Relaxed structures from a DFT study of interstitial F in amorphous In-Ga-Zn oxide (In:Ga:Zn = 3:2:1)

They can include metastable forms and reference structures, such as a clean host or a free molecule. Learned potentials proposed many of the starting structures, and made any amorphous part.

A periodic cell (FGa24In36O102Zn12, charge -1), relaxed in r2SCAN:
175
Lattice="13.0718 0 0 0 13.0718 0 0 0 13.0718" pbc="T T T"
In 4.58 5.951 0.003
In 1.259 6.555 0.022
O 9.045 1.52 0.302
O 3.653 2.66 0.346
O 9.518 6.617 0.329
O 2.205 10.668 0.318
In 2.379 12.771 0.28
O 4.531 0.018 0.353
O 11.043 3.858 0.436
In 12.673 2.63 0.457
Ga 11.113 5.686 0.542
Ga 5.918 8.938 0.474
Zn 9.706 8.51 0.618
O 7.802 9.178 0.657
Zn 9.194 3.402 0.759
O 6.564 6.136 0.863
O 11.764 0.89 1.249
Ga 5.035 1.729 1.24
Ga 2.409 3.709 1.247
Ga 1.093 9.467 1.177
O 3.005 5.536 1.301
Ga 5.54 11.889 1.381
O 7.318 12.315 1.397
O 12.66 10.574 1.644
O 1.026 7.702 1.725
O 0.627 3.256 2.21
F 5.774 3.312 2.207
O 1.971 0.243 2.252
O 11.599 6.005 2.276
O 5.629 8.809 2.292
O 8.693 4.045 2.517
O 9.829 9.002 2.545
O 4.316 11.21 2.506
In 7.109 5.373 2.722
O 5.147 0.913 2.924
O 3.044 3.436 3.03
In 7.649 9.031 3.03
O 1.987 9.832 2.98
Zn 8.35 12.657 3.047
Ga 11.459 0.663 3.063
O 10.332 12.297 3.068
Ga 4.006 9.372 3.17
In 11.252 10.372 3.223
In 1.188 11.728 3.335
O 8.292 6.949 3.449
In 12.63 4.636 3.492
In 3.386 5.641 3.542
O 11.08 2.433 3.599
In 1.527 1.93 3.716
In 10.473 7.149 3.688
O 3.298 7.703 3.686
Ga 9.289 2.88 3.766
O 8.231 1.373 3.861
O 5.45 5.266 3.878
In 1.153 7.96 3.863
O 7.659 11.029 3.856
O 13.032 0.513 4.056
In 4.686 2.686 4.138
O 12.135 8.524 4.112
O 1.243 5.824 4.161
In 4.305 12.402 4.202
O 12.662 11.151 4.615
O 4.444 10.109 4.83
O 3.181 1.305 4.851
O 11.268 5.451 4.864
O 0.327 3.285 5.112
O 7.278 8.834 5.16
O 2.382 11.758 5.165
O 3.483 4.601 5.507
O 9.463 3.139 5.635
Zn 8.01 7.125 5.575
Ga 7.882 10.583 5.626
O 5.938 2.916 5.745
In 7.632 1.649 5.837
In 11.528 2.5 5.822
O 9.886 7.51 5.834
Zn 12.574 9.588 5.878
Zn 2.785 9.915 5.889
Ga 12.711 12.635 5.876
In 5.48 5.168 6.037
Zn 5.509 9.043 6.012
O 11.064 0.462 6.055
In 1.5 4.862 6.097
O 1.302 8.705 6.056
O 7.512 5.442 6.202
O 9.619 10.416 6.201
O 5.002 12.828 6.17
O 7.92 12.648 6.322
O 5.069 7.212 6.358
Ga 11.367 6.423 6.454
In 2.888 0.138 6.648
O 0.84 0.693 6.748
O 12.301 11.244 7.121
O 13.031 5.78 7.157
O 11.912 8.209 7.185
O 6.692 10.444 7.243
In 9.968 12.188 7.23
In 8.78 4.348 7.331
Ga 6.311 12.256 7.285
O 3.886 9.302 7.496
In 9.962 8.84 7.63
O 8.04 2.428 7.741
O 10.414 5.529 7.832
O 11.947 2.706 7.923
Ga 4.158 7.367 7.914
O 1.987 3.998 7.953
In 0.686 7.866 8.092
O 3.14 1.534 8.188
In 0.92 2.179 8.236
O 4.854 5.284 8.188
O 8.124 8.107 8.347
In 3.984 3.392 8.406
O 2.48 6.836 8.414
O 2.934 11.998 8.469
O 6.597 0.031 8.873
O 9.437 0.171 8.937
Ga 3.695 10.399 8.945
O 10.374 10.575 8.918
In 11.974 4.768 9.014
Ga 12.196 11.08 8.959
Ga 7.002 1.81 9.104
O 8.093 4.969 9.341
In 6.729 9.308 9.271
In 10.849 1.527 9.521
O 5.748 3.073 9.494
O 5.23 7.683 9.474
O 12.264 12.88 9.462
O 0.059 9.631 9.642
O 0.047 6.547 9.734
Zn 8.9 6.819 9.665
Ga 3.006 0.32 9.755
In 6.135 5.702 9.837
O 5.292 10.734 9.829
In 1.883 5.376 9.861
O 10.458 7.883 9.853
Zn 8.133 12.222 9.903
O 10.476 3.544 9.999
O 1.349 1.216 10.083
O 0.397 3.739 10.109
O 2.794 9.332 10.117
O 3.05 3.553 10.487
O 4.516 0.925 10.641
O 8.105 2.074 10.619
Ga 8.805 3.809 10.634
Zn 9.821 9.613 10.589
O 8.053 10.374 10.658
Zn 3.795 7.973 10.936
Ga 13.067 0.273 11.132
O 7.492 6.95 11.077
In 12.19 7.948 11.098
O 2.819 12.133 11.247
Ga 1.538 2.817 11.324
In 1.51 10.345 11.348
In 5.078 12.136 11.427
In 4.815 2.852 11.488
O 11.501 1.274 11.608
O 5.401 4.87 11.575
O 2.729 6.383 11.565
O 7.219 12.72 11.614
O 13.057 11.703 11.902
Ga 7.619 1.307 12.273
O 8.401 4.348 12.309
O 10.811 9.247 12.266
O 12.353 6.295 12.439
O 0.716 8.659 12.359
O 1.043 1.328 12.527
Ga 7.895 6.099 12.639
O 4.752 7.957 12.607
O 1.22 4.002 12.819
In 8.01 11.125 12.827
O 10.008 11.846 12.794
O 6.212 2.181 12.931
O 5.727 10.704 12.934
Ga 10.517 0.499 13.022
Zn 11.71 10.835 13.001

A periodic cell (FGa24In36O102Zn12, charge -1), relaxed in HSE06:
175
Lattice="13.0718 0 0 0 13.0718 0 0 0 13.0718" pbc="T T T"
In 4.606 5.952 0.023
In 1.267 6.606 0.02
O 9.039 1.526 0.272
O 9.534 6.607 0.318
O 2.182 10.687 0.315
In 2.367 12.776 0.279
O 4.513 0.01 0.36
O 3.644 2.651 0.352
O 11.065 3.86 0.439
In 12.687 2.628 0.487
Ga 11.134 5.686 0.54
Ga 5.928 8.955 0.479
Zn 9.699 8.504 0.613
O 7.807 9.2 0.649
Zn 9.215 3.4 0.76
O 6.586 6.09 0.867
O 11.742 0.906 1.242
Ga 5.022 1.723 1.241
Ga 2.417 3.717 1.248
Ga 1.084 9.492 1.184
O 3.027 5.532 1.298
Ga 5.533 11.893 1.383
O 7.312 12.296 1.413
O 12.641 10.567 1.622
O 1.04 7.724 1.72
O 1.942 0.235 2.245
O 0.623 3.265 2.23
F 5.749 3.295 2.224
O 11.604 6.008 2.275
O 5.653 8.82 2.295
O 8.676 4.021 2.525
O 9.839 9 2.549
O 4.334 11.203 2.526
In 7.125 5.377 2.737
O 5.123 0.895 2.922
O 3.039 3.435 3.035
In 7.664 9.028 3.039
O 1.983 9.844 2.981
Ga 11.464 0.652 3.058
O 10.348 12.283 3.07
Zn 8.36 12.638 3.062
Ga 4.021 9.367 3.174
In 11.271 10.369 3.205
O 8.313 6.949 3.443
In 1.212 11.734 3.361
In 12.652 4.666 3.497
In 3.4 5.642 3.543
O 11.064 2.403 3.613
In 1.514 1.932 3.715
In 10.493 7.163 3.686
O 3.297 7.702 3.651
Ga 9.284 2.864 3.774
O 8.23 1.362 3.876
O 5.464 5.316 3.874
In 1.167 7.964 3.855
O 7.686 11.004 3.875
O 13.031 0.52 4.06
In 4.663 2.654 4.133
O 12.15 8.534 4.098
O 1.257 5.833 4.16
In 4.308 12.389 4.212
O 12.672 11.159 4.6
O 3.159 1.301 4.845
O 11.288 5.484 4.847
O 4.442 10.089 4.837
O 0.312 3.294 5.108
O 7.274 8.816 5.162
O 2.405 11.759 5.173
O 3.479 4.622 5.497
O 9.472 3.139 5.64
Zn 8.033 7.109 5.562
Ga 7.878 10.553 5.642
O 5.94 2.923 5.692
In 7.618 1.657 5.832
In 11.527 2.485 5.816
O 9.896 7.514 5.84
Zn 12.591 9.583 5.869
Zn 2.792 9.905 5.906
Ga 12.714 12.628 5.88
In 5.471 5.17 6.03
O 1.308 8.69 6.046
Zn 5.505 9.016 6.013
O 11.077 0.454 6.082
In 1.501 4.85 6.088
O 7.496 5.443 6.216
O 9.6 10.418 6.242
O 5 12.832 6.159
O 7.918 12.67 6.324
O 5.04 7.2 6.377
Ga 11.371 6.421 6.45
In 2.899 0.144 6.65
O 0.856 0.679 6.744
O 13.046 5.785 7.143
O 12.324 11.228 7.108
O 11.914 8.201 7.181
O 6.683 10.456 7.233
In 9.955 12.192 7.231
In 8.77 4.35 7.327
Ga 6.316 12.267 7.271
O 3.88 9.301 7.522
In 9.978 8.841 7.644
O 7.992 2.452 7.723
O 10.432 5.485 7.803
O 11.972 2.688 7.913
O 1.971 3.989 7.945
Ga 4.153 7.365 7.939
In 0.676 7.839 8.08
O 3.144 1.542 8.186
In 0.932 2.165 8.219
O 4.857 5.274 8.196
In 3.951 3.412 8.446
O 8.134 8.148 8.37
O 2.476 6.848 8.462
O 2.956 12.01 8.472
O 6.592 0.048 8.854
O 9.445 0.171 8.932
O 10.4 10.576 8.913
Ga 12.218 11.071 8.942
In 11.977 4.744 8.992
Ga 3.702 10.41 8.96
Ga 6.974 1.826 9.095
O 8.092 4.973 9.338
In 6.727 9.33 9.272
O 12.283 12.876 9.437
In 10.87 1.508 9.5
O 5.716 3.071 9.507
O 5.246 7.681 9.482
O 0.081 9.62 9.621
O 0.021 6.54 9.721
Zn 8.876 6.844 9.683
Ga 3.004 0.328 9.758
In 6.131 5.689 9.846
O 5.303 10.751 9.831
In 1.854 5.391 9.889
O 10.457 7.883 9.852
Zn 8.114 12.248 9.907
O 10.471 3.516 9.96
O 1.344 1.231 10.076
O 0.392 3.765 10.119
O 2.834 9.366 10.168
O 3.031 3.563 10.501
O 8.075 2.082 10.604
Ga 8.811 3.798 10.612
Zn 9.824 9.627 10.578
O 4.506 0.927 10.654
O 8.054 10.392 10.653
Zn 3.811 7.97 10.951
Ga 13.062 0.268 11.118
O 7.483 6.918 11.092
In 12.185 7.946 11.089
Ga 1.515 2.819 11.323
O 2.809 12.147 11.252
In 1.504 10.348 11.351
In 5.063 12.141 11.435
In 4.794 2.853 11.499
O 11.486 1.245 11.578
O 5.368 4.872 11.574
O 2.71 6.396 11.575
O 7.203 12.73 11.625
O 13.042 11.689 11.862
Ga 7.604 1.325 12.261
O 8.428 4.333 12.291
O 10.805 9.239 12.254
O 12.374 6.311 12.449
O 0.7 8.672 12.351
O 1.02 1.317 12.516
Ga 7.913 6.072 12.644
O 4.776 7.945 12.627
O 1.215 3.972 12.835
In 8.004 11.143 12.828
O 9.996 11.852 12.801
O 6.191 2.175 12.93
O 5.719 10.712 12.935
Ga 10.51 0.505 13.004
Zn 11.701 10.831 12.976
